Relaxed surfaces of NiTi4Mg3N8 (P-4m2)

Miller indices refer to the conventional cell with roughly a = 4.2 Å, c = 8.6 Å. A slab's termination, or an adsorbate's site, needn't be the most stable one. Unless it was free, the lattice is the bulk crystal's, which may come from another functional.

A (100) slab (12 Mg, 32 N, 4 Ni and 16 Ti atoms), relaxed in RPBE with the first 32 atoms held:
64
Lattice="8.5467 0 0 -4.2734 8.6806 0 0 0 21.1101" pbc="T T F"
Ni 0 0 9.487
Ni 4.273 0 9.487
Mg 2.137 2.152 9.487
Mg 6.41 2.152 9.487
N 0 2.255 9.487
N 4.273 2.255 9.487
Ti 0 4.34 9.487
Ti 4.273 4.34 9.487
N -2.137 4.449 9.487
N 2.137 4.449 9.487
N 0 6.425 9.487
N 4.273 6.425 9.487
Ti -2.137 6.541 9.487
Ti 2.137 6.541 9.487
N -2.137 8.598 9.487
N 2.137 8.598 9.487
Ti 2.137 0 11.623
Ti 6.41 0 11.623
N 0 0.083 11.623
N 4.273 0.083 11.623
Ti 0 2.139 11.623
N 2.137 2.052 11.623
Ti 4.273 2.139 11.623
N 6.41 2.052 11.623
N 0 4.232 11.623
N 4.273 4.232 11.623
Mg -2.137 4.34 11.623
Mg 2.137 4.34 11.623
Mg 0 6.529 11.623
Mg 4.273 6.529 11.623
N -2.137 6.628 11.623
N 2.137 6.628 11.623
N 0 0.085 7.3
N 4.273 0.085 7.3
N 2.137 2.039 7.316
N 6.41 2.039 7.316
Mg 2.137 4.315 7.327
Mg 6.41 4.315 7.327
Mg 0 6.527 7.327
Mg 4.273 6.527 7.327
N 0 4.178 7.409
N 4.273 4.178 7.409
N -2.137 6.656 7.422
N 2.137 6.656 7.422
Ti 0 2.144 7.522
Ti 4.273 2.144 7.522
Ti -2.137 8.674 7.527
Ti 2.137 8.674 7.527
Ti 0 4.314 13.608
Ti 4.273 4.314 13.608
Ti -2.137 6.552 13.622
Ti 2.137 6.552 13.622
Ni 0 8.524 13.641
Ni 4.273 8.524 13.641
N 0 2.316 13.669
N 4.273 2.316 13.669
N -2.137 8.547 13.697
N 2.137 8.547 13.697
Mg 2.137 2.115 13.814
Mg 6.41 2.115 13.814
N -2.137 4.454 13.829
N 2.137 4.454 13.829
N 0 6.437 13.79
N 4.273 6.437 13.79

A (100) slab (12 Mg, 32 N, 4 Ni and 16 Ti atoms), relaxed in RPBE with the first 32 atoms held:
64
Lattice="8.5467 0 0 -4.2734 8.6806 0 0 0 21.1101" pbc="T T F"
N 0 0.085 6.05
N 4.273 0.085 6.05
N 2.137 2.039 6.066
N 6.41 2.039 6.066
Mg 2.137 4.315 6.077
Mg 6.41 4.315 6.077
Mg 0 6.527 6.077
Mg 4.273 6.527 6.077
N 0 4.178 6.159
N 4.273 4.178 6.159
N -2.137 6.656 6.172
N 2.137 6.656 6.172
Ti 0 2.144 6.272
Ti 4.273 2.144 6.272
Ti -2.137 8.674 6.277
Ti 2.137 8.674 6.277
Ni 0 0 8.237
Ni 4.273 0 8.237
Mg 2.137 2.152 8.237
Mg 6.41 2.152 8.237
N 0 2.255 8.237
N 4.273 2.255 8.237
Ti 0 4.34 8.237
Ti 4.273 4.34 8.237
N -2.137 4.449 8.237
N 2.137 4.449 8.237
N 0 6.425 8.237
N 4.273 6.425 8.237
Ti -2.137 6.541 8.237
Ti 2.137 6.541 8.237
N -2.137 8.598 8.237
N 2.137 8.598 8.237
N 0 0.101 10.34
N 4.273 0.101 10.34
N 2.137 2.067 10.442
N 6.41 2.067 10.442
Mg 2.137 4.316 10.415
Mg 6.41 4.316 10.415
Mg 0 6.552 10.362
Mg 4.273 6.552 10.362
Ti 2.137 0.08 10.497
Ti 6.41 0.08 10.497
N 0 4.263 10.489
N 4.273 4.263 10.489
N -2.137 6.62 10.461
N 2.137 6.62 10.461
Ti 0 2.142 10.607
Ti 4.273 2.142 10.607
Ti 0 4.43 12.443
Ti 4.273 4.43 12.443
Ti -2.137 6.566 12.401
Ti 2.137 6.566 12.401
Ni 0 8.528 12.409
Ni 4.273 8.528 12.409
N 0 2.304 12.522
N 4.273 2.304 12.522
N -2.137 8.581 12.505
N 2.137 8.581 12.505
N 0 6.45 12.575
N 4.273 6.45 12.575
Mg 2.137 2.162 12.693
Mg 6.41 2.162 12.693
N -2.137 4.482 12.68
N 2.137 4.482 12.68

A (100) slab (12 Mg, 32 N, 4 Ni and 16 Ti atoms), relaxed in RPBE with the first 32 atoms held:
64
Lattice="8.5467 0 0 -4.2734 8.6806 0 0 0 21.1101" pbc="T T F"
Mg 2.137 2.115 6.046
Mg 6.41 2.115 6.046
N -2.137 4.454 6.031
N 2.137 4.454 6.031
N 0 6.437 6.071
N 4.273 6.437 6.071
N 0 2.316 6.191
N 4.273 2.316 6.191
Ti -2.137 6.552 6.238
Ti 2.137 6.552 6.238
N -2.137 8.547 6.163
Ni 0 8.524 6.219
N 2.137 8.547 6.163
Ni 4.273 8.524 6.219
Ti 0 4.314 6.252
Ti 4.273 4.314 6.252
Ti 2.137 0 8.237
Ti 6.41 0 8.237
N 0 0.083 8.237
N 4.273 0.083 8.237
Ti 0 2.139 8.237
N 2.137 2.052 8.237
Ti 4.273 2.139 8.237
N 6.41 2.052 8.237
N 0 4.232 8.237
N 4.273 4.232 8.237
Mg -2.137 4.34 8.237
Mg 2.137 4.34 8.237
Mg 0 6.529 8.237
Mg 4.273 6.529 8.237
N -2.137 6.628 8.237
N 2.137 6.628 8.237
N 0 2.231 10.443
Mg 2.137 2.184 10.366
N 4.273 2.231 10.443
Mg 6.41 2.184 10.366
N -2.137 4.452 10.403
N 2.137 4.452 10.403
N 0 6.404 10.417
N 4.273 6.404 10.417
N -2.137 8.604 10.441
N 2.137 8.604 10.441
Ti 0 4.408 10.501
Ti 4.273 4.408 10.501
Ti -2.137 6.476 10.515
Ti 2.137 6.476 10.515
Ni 0 8.649 10.462
Ni 4.273 8.649 10.462
Ti 2.137 0.022 12.373
Ti 6.41 0.022 12.373
Ti 0 2.121 12.365
Ti 4.273 2.121 12.365
N 0 4.194 12.507
N 4.273 4.194 12.507
N -2.137 6.626 12.497
N 2.137 6.626 12.497
N 0 0.081 12.63
N 4.273 0.081 12.63
N 2.137 2.037 12.583
N 6.41 2.037 12.583
Mg 2.137 4.287 12.608
Mg 6.41 4.287 12.608
Mg 0 6.54 12.624
Mg 4.273 6.54 12.624

A (100) slab with H added as an adsorbate (1 H, 12 Mg, 32 N, 4 Ni and 16 Ti atoms), relaxed in RPBE with the first 32 atoms held:
65
Lattice="8.5467 0 0 -4.2734 8.6806 0 0 0 21.1101" pbc="T T F"
N 0 0.085 6.05
N 4.273 0.085 6.05
N 2.137 2.039 6.066
N 6.41 2.039 6.066
Mg 2.137 4.315 6.077
Mg 6.41 4.315 6.077
Mg 0 6.527 6.077
Mg 4.273 6.527 6.077
N 0 4.178 6.159
N 4.273 4.178 6.159
N -2.137 6.656 6.172
N 2.137 6.656 6.172
Ti 0 2.144 6.272
Ti 4.273 2.144 6.272
Ti -2.137 8.674 6.277
Ti 2.137 8.674 6.277
Ni 0 0 8.237
Ni 4.273 0 8.237
Mg 2.137 2.152 8.237
Mg 6.41 2.152 8.237
N 0 2.255 8.237
N 4.273 2.255 8.237
Ti 0 4.34 8.237
Ti 4.273 4.34 8.237
N -2.137 4.449 8.237
N 2.137 4.449 8.237
N 0 6.425 8.237
N 4.273 6.425 8.237
Ti -2.137 6.541 8.237
Ti 2.137 6.541 8.237
N -2.137 8.598 8.237
N 2.137 8.598 8.237
Ti 2.13 0.081 10.236
N 0.013 0.091 10.352
N 4.261 0.091 10.352
N 2.136 2.029 10.441
N 6.409 2.069 10.443
Mg 2.138 4.315 10.4
Mg 6.411 4.303 10.416
Mg 0.001 6.556 10.376
Mg 4.273 6.556 10.376
Ti 6.405 0.066 10.512
N 0.009 4.261 10.486
N 4.266 4.261 10.486
N 2.137 6.624 10.467
N -2.137 6.663 10.474
Ti -0.018 2.125 10.614
Ti 4.282 2.122 10.615
Ti 0.063 4.424 12.434
Ti 4.237 4.426 12.433
Ti -2.125 6.474 12.416
Ti 2.146 6.577 12.408
N -0.009 2.317 12.527
N 4.273 2.313 12.527
Ni -0.018 8.522 12.458
Ni 4.275 8.517 12.46
N 2.13 8.581 12.5
N -0.003 6.438 12.602
N 4.254 6.438 12.604
Mg 2.132 2.15 12.685
Mg 6.406 2.163 12.695
N -2.153 4.516 12.673
N 2.126 4.461 12.662
N -2.146 8.578 12.942
H -2.149 8.603 13.975

A (100) slab with H added as an adsorbate (1 H, 12 Mg, 32 N, 4 Ni and 16 Ti atoms), relaxed in RPBE with the first 32 atoms held:
65
Lattice="8.5467 0 0 -4.2734 8.6806 0 0 0 21.1101" pbc="T T F"
Mg 2.137 2.115 6.046
Mg 6.41 2.115 6.046
N -2.137 4.454 6.031
N 2.137 4.454 6.031
N 0 6.437 6.071
N 4.273 6.437 6.071
N 0 2.316 6.191
N 4.273 2.316 6.191
Ti -2.137 6.552 6.238
Ti 2.137 6.552 6.238
N -2.137 8.547 6.163
Ni 0 8.524 6.219
N 2.137 8.547 6.163
Ni 4.273 8.524 6.219
Ti 0 4.314 6.252
Ti 4.273 4.314 6.252
Ti 2.137 0 8.237
Ti 6.41 0 8.237
N 0 0.083 8.237
N 4.273 0.083 8.237
Ti 0 2.139 8.237
N 2.137 2.052 8.237
Ti 4.273 2.139 8.237
N 6.41 2.052 8.237
N 0 4.232 8.237
N 4.273 4.232 8.237
Mg -2.137 4.34 8.237
Mg 2.137 4.34 8.237
Mg 0 6.529 8.237
Mg 4.273 6.529 8.237
N -2.137 6.628 8.237
N 2.137 6.628 8.237
Mg 6.411 2.185 10.347
Mg 2.137 2.194 10.38
N 2.136 4.432 10.408
N -2.138 4.456 10.395
Ti -2.137 6.435 10.437
N -0.003 6.413 10.388
N 4.273 6.413 10.388
N 2.137 8.591 10.438
N 0.004 2.221 10.478
N 4.27 2.22 10.477
Ti 0.01 4.422 10.495
Ti 4.265 4.42 10.497
Ti 2.138 6.459 10.459
N -2.136 8.628 10.462
Ni 0.006 8.671 10.465
Ni 4.268 8.671 10.465
Ti -0.122 2.143 12.374
Ti 4.397 2.14 12.375
Ti -2.137 8.601 12.355
Ti 2.138 8.625 12.365
N -0.012 4.205 12.521
N 4.283 4.206 12.521
N -2.138 6.64 12.51
N 2.135 6.629 12.503
N -0.01 0.087 12.645
N 4.279 0.086 12.646
N 6.408 2.067 12.576
Mg 2.136 4.344 12.602
Mg -2.138 4.357 12.605
Mg 0.002 6.539 12.604
Mg 4.27 6.54 12.604
N 2.135 2.095 12.777
H 2.136 2.032 13.809

A (100) slab with H added as an adsorbate (1 H, 12 Mg, 32 N, 4 Ni and 16 Ti atoms, net moment 1 μB), relaxed in RPBE with the first 32 atoms held:
65
Lattice="8.5467 0 0 -4.2734 8.6806 0 0 0 21.1101" pbc="T T F"
N 0 0.085 6.05
N 4.273 0.085 6.05
N 2.137 2.039 6.066
N 6.41 2.039 6.066
Mg 2.137 4.315 6.077
Mg 6.41 4.315 6.077
Mg 0 6.527 6.077
Mg 4.273 6.527 6.077
N 0 4.178 6.159
N 4.273 4.178 6.159
N -2.137 6.656 6.172
N 2.137 6.656 6.172
Ti 0 2.144 6.272
Ti 4.273 2.144 6.272
Ti -2.137 8.674 6.277
Ti 2.137 8.674 6.277
Ni 0 0 8.237
Ni 4.273 0 8.237
Mg 2.137 2.152 8.237
Mg 6.41 2.152 8.237
N 0 2.255 8.237
N 4.273 2.255 8.237
Ti 0 4.34 8.237
Ti 4.273 4.34 8.237
N -2.137 4.449 8.237
N 2.137 4.449 8.237
N 0 6.425 8.237
N 4.273 6.425 8.237
Ti -2.137 6.541 8.237
Ti 2.137 6.541 8.237
N -2.137 8.598 8.237
N 2.137 8.598 8.237
N -0.001 0.101 10.339
N 4.272 0.109 10.404
N 2.131 2.066 10.437
N 6.401 2.066 10.437
Mg 2.132 4.318 10.409
Mg 6.403 4.318 10.408
Mg -0.002 6.556 10.372
Mg 4.271 6.551 10.366
Ti 2.209 0.076 10.49
Ti 6.472 0.074 10.488
N -0.011 4.256 10.48
N 4.264 4.262 10.488
N -2.142 6.623 10.462
N 2.129 6.622 10.462
Ti 0.063 2.145 10.594
Ti 4.338 2.126 10.593
Ti -0.103 4.412 12.445
Ti 4.176 4.428 12.442
Ti -2.202 6.572 12.404
Ti 2.059 6.571 12.406
Ni 4.323 8.554 12.424
N 0.036 2.312 12.522
N 4.309 2.283 12.527
N -2.107 8.581 12.498
Ni 0.036 8.646 12.532
N 2.214 8.579 12.489
N 4.345 6.446 12.585
N 0.067 6.452 12.574
Mg 6.44 2.148 12.693
Mg 2.162 2.155 12.693
N -2.04 4.479 12.68
N 2.235 4.482 12.68
H 4.318 0.008 13.99

A (100) slab (12 Mg, 32 N, 4 Ni and 16 Ti atoms), relaxed in RPBE with the first 32 atoms held:
64
Lattice="8.5467 0 0 -4.2734 8.6806 0 0 0 21.1101" pbc="T T F"
Mg 2.137 2.115 6.046
Mg 6.41 2.115 6.046
N -2.137 4.454 6.031
N 2.137 4.454 6.031
N 0 6.437 6.071
N 4.273 6.437 6.071
N 0 2.316 6.191
N 4.273 2.316 6.191
Ti -2.137 6.552 6.238
Ti 2.137 6.552 6.238
N -2.137 8.547 6.163
Ni 0 8.524 6.219
N 2.137 8.547 6.163
Ni 4.273 8.524 6.219
Ti 0 4.314 6.252
Ti 4.273 4.314 6.252
Ti 2.137 0 8.237
Ti 6.41 0 8.237
N 0 0.083 8.237
N 4.273 0.083 8.237
Ti 0 2.139 8.237
N 2.137 2.052 8.237
Ti 4.273 2.139 8.237
N 6.41 2.052 8.237
N 0 4.232 8.237
N 4.273 4.232 8.237
Mg -2.137 4.34 8.237
Mg 2.137 4.34 8.237
Mg 0 6.529 8.237
Mg 4.273 6.529 8.237
N -2.137 6.628 8.237
N 2.137 6.628 8.237
N 0.013 2.233 10.442
Mg 2.146 2.183 10.367
N 4.286 2.233 10.442
Mg 6.42 2.183 10.367
N -2.112 4.45 10.403
N 2.161 4.451 10.403
N 0.019 6.404 10.414
N 4.292 6.404 10.414
N -2.117 8.602 10.439
N 2.156 8.602 10.439
Ti -0.071 4.401 10.504
Ti 4.202 4.401 10.504
Ti -2.209 6.477 10.508
Ti 2.064 6.477 10.507
Ni -4.259 8.662 10.452
Ni 0.014 8.662 10.452
Ti 2.21 0.014 12.374
Ti 6.483 0.014 12.374
Ti 0.09 2.122 12.375
Ti 4.363 2.122 12.375
N -0.025 4.196 12.51
N 4.248 4.197 12.51
N -2.161 6.631 12.498
N 2.113 6.631 12.498
N 4.223 0.082 12.633
N 8.497 0.082 12.633
N 2.069 2.038 12.592
N 6.342 2.038 12.592
Mg 2.119 4.296 12.611
Mg 6.392 4.296 12.611
Mg -0.017 6.537 12.62
Mg 4.256 6.537 12.62

A (100) slab with OH added as an adsorbate (1 H, 12 Mg, 32 N, 4 Ni, 1 O and 16 Ti atoms), relaxed in RPBE with the first 32 atoms held:
66
Lattice="8.5467 0 0 -4.2734 8.6806 0 0 0 21.1101" pbc="T T F"
N 0 0.085 6.05
N 4.273 0.085 6.05
N 2.137 2.039 6.066
N 6.41 2.039 6.066
Mg 2.137 4.315 6.077
Mg 6.41 4.315 6.077
Mg 0 6.527 6.077
Mg 4.273 6.527 6.077
N 0 4.178 6.159
N 4.273 4.178 6.159
N -2.137 6.656 6.172
N 2.137 6.656 6.172
Ti 0 2.144 6.272
Ti 4.273 2.144 6.272
Ti -2.137 8.674 6.277
Ti 2.137 8.674 6.277
Ni 0 0 8.237
Ni 4.273 0 8.237
Mg 2.137 2.152 8.237
Mg 6.41 2.152 8.237
N 0 2.255 8.237
N 4.273 2.255 8.237
Ti 0 4.34 8.237
Ti 4.273 4.34 8.237
N -2.137 4.449 8.237
N 2.137 4.449 8.237
N 0 6.425 8.237
N 4.273 6.425 8.237
Ti -2.137 6.541 8.237
Ti 2.137 6.541 8.237
N -2.137 8.598 8.237
N 2.137 8.598 8.237
N -0.001 0.1 10.296
N 4.275 0.088 10.33
Mg 4.272 6.55 10.345
Ti 2.121 0.106 10.419
Ti 6.46 0.101 10.435
N 2.155 2.067 10.443
N 6.396 2.067 10.445
N 0.002 4.222 10.449
Mg -2.109 4.325 10.444
Mg 2.108 4.319 10.439
Mg -0.005 6.506 10.393
N -2.151 6.63 10.45
N 4.274 4.249 10.489
N 2.141 6.621 10.457
Ti 4.292 2.126 10.585
Ti 0.011 2.245 10.639
Ti 4.2 4.371 12.438
Ti -2.249 6.63 12.385
Ti 2.197 6.592 12.382
Ni 0.019 8.561 12.433
Ni 4.292 8.632 12.428
N 0.009 2.028 12.528
N 4.292 2.282 12.532
N -2.106 8.607 12.505
N 2.142 8.596 12.505
N 4.289 6.545 12.561
N 0.016 6.553 12.625
Mg 2.13 2.143 12.718
Mg 6.435 2.12 12.728
N -2.093 4.529 12.689
N 2.274 4.522 12.673
Ti -0.153 4.627 12.878
O 0.039 4.31 14.719
H 0.883 4.545 15.136

A (100) slab with OH added as an adsorbate (1 H, 12 Mg, 32 N, 4 Ni, 1 O and 16 Ti atoms), relaxed in RPBE with the first 32 atoms held:
66
Lattice="8.5467 0 0 -4.2734 8.6806 0 0 0 21.1101" pbc="T T F"
Mg 2.137 2.115 6.046
Mg 6.41 2.115 6.046
N -2.137 4.454 6.031
N 2.137 4.454 6.031
N 0 6.437 6.071
N 4.273 6.437 6.071
N 0 2.316 6.191
N 4.273 2.316 6.191
Ti -2.137 6.552 6.238
Ti 2.137 6.552 6.238
N -2.137 8.547 6.163
Ni 0 8.524 6.219
N 2.137 8.547 6.163
Ni 4.273 8.524 6.219
Ti 0 4.314 6.252
Ti 4.273 4.314 6.252
Ti 2.137 0 8.237
Ti 6.41 0 8.237
N 0 0.083 8.237
N 4.273 0.083 8.237
Ti 0 2.139 8.237
N 2.137 2.052 8.237
Ti 4.273 2.139 8.237
N 6.41 2.052 8.237
N 0 4.232 8.237
N 4.273 4.232 8.237
Mg -2.137 4.34 8.237
Mg 2.137 4.34 8.237
Mg 0 6.529 8.237
Mg 4.273 6.529 8.237
N -2.137 6.628 8.237
N 2.137 6.628 8.237
Ni 4.267 0.016 10.42
Ni -0.013 0.071 10.405
Mg 2.11 2.194 10.391
N 4.265 2.218 10.424
Mg 6.429 2.193 10.401
N -0.003 2.263 10.357
N -2.136 4.447 10.42
N 2.124 4.439 10.419
N -0.013 6.437 10.396
N 4.235 6.389 10.39
N -2.167 8.613 10.403
N 2.134 8.615 10.404
Ti 4.319 4.428 10.525
Ti 2.137 6.426 10.5
Ti -2.001 6.457 10.504
Ti 0.021 4.219 10.575
Ti 2.039 0.034 12.331
Ti 6.364 0.002 12.327
Ti 4.189 2.102 12.37
N 0.015 0.099 12.519
N 0.009 4.23 12.522
N 4.295 4.217 12.501
N 2.149 6.64 12.482
N -2.12 6.66 12.487
N 4.332 0.08 12.568
N 2.24 2.027 12.614
N 6.456 2.048 12.634
Mg 2.151 4.293 12.63
Mg 6.405 4.334 12.644
Mg 0.011 6.544 12.609
Mg 4.281 6.55 12.573
Ti -0.162 2.138 12.895
O -0.021 2.153 14.768
H 0.858 2.105 15.174

A (100) slab with OH added as an adsorbate (1 H, 12 Mg, 32 N, 4 Ni, 1 O and 16 Ti atoms), relaxed in RPBE with the first 32 atoms held:
66
Lattice="8.5467 0 0 -4.2734 8.6806 0 0 0 21.1101" pbc="T T F"
Mg 2.137 2.115 6.046
Mg 6.41 2.115 6.046
N -2.137 4.454 6.031
N 2.137 4.454 6.031
N 0 6.437 6.071
N 4.273 6.437 6.071
N 0 2.316 6.191
N 4.273 2.316 6.191
Ti -2.137 6.552 6.238
Ti 2.137 6.552 6.238
N -2.137 8.547 6.163
Ni 0 8.524 6.219
N 2.137 8.547 6.163
Ni 4.273 8.524 6.219
Ti 0 4.314 6.252
Ti 4.273 4.314 6.252
Ti 2.137 0 8.237
Ti 6.41 0 8.237
N 0 0.083 8.237
N 4.273 0.083 8.237
Ti 0 2.139 8.237
N 2.137 2.052 8.237
Ti 4.273 2.139 8.237
N 6.41 2.052 8.237
N 0 4.232 8.237
N 4.273 4.232 8.237
Mg -2.137 4.34 8.237
Mg 2.137 4.34 8.237
Mg 0 6.529 8.237
Mg 4.273 6.529 8.237
N -2.137 6.628 8.237
N 2.137 6.628 8.237
N -0.025 2.189 10.398
Mg 2.134 2.214 10.37
N 4.269 2.23 10.432
Mg 6.391 2.206 10.389
N -2.139 4.457 10.395
N 2.123 4.454 10.401
N 0.002 6.405 10.415
N 4.253 6.411 10.413
N -2.141 8.627 10.392
N 2.106 8.598 10.432
Ni 4.257 8.655 10.421
Ti 0.012 4.389 10.542
Ti -2.044 6.491 10.533
Ni -0.003 8.646 10.455
Ti 4.381 4.445 10.553
Ti 2.128 6.434 10.562
Ti 2.069 0.028 12.339
Ti -0.106 2.096 12.347
Ti 6.306 0.002 12.375
Ti 4.194 2.135 12.373
N 0.074 4.088 12.427
N -2.149 6.718 12.407
N 4.336 4.209 12.529
N 2.128 6.613 12.533
N 0.047 0.068 12.583
N 4.312 0.076 12.613
N 2.227 2.048 12.578
N 6.476 2.016 12.613
Mg 2.173 4.284 12.609
Mg 4.278 6.556 12.621
Mg -2.05 4.377 12.969
Mg -0.071 6.474 12.987
O -1.121 5.477 14.509
H -0.661 4.995 15.211
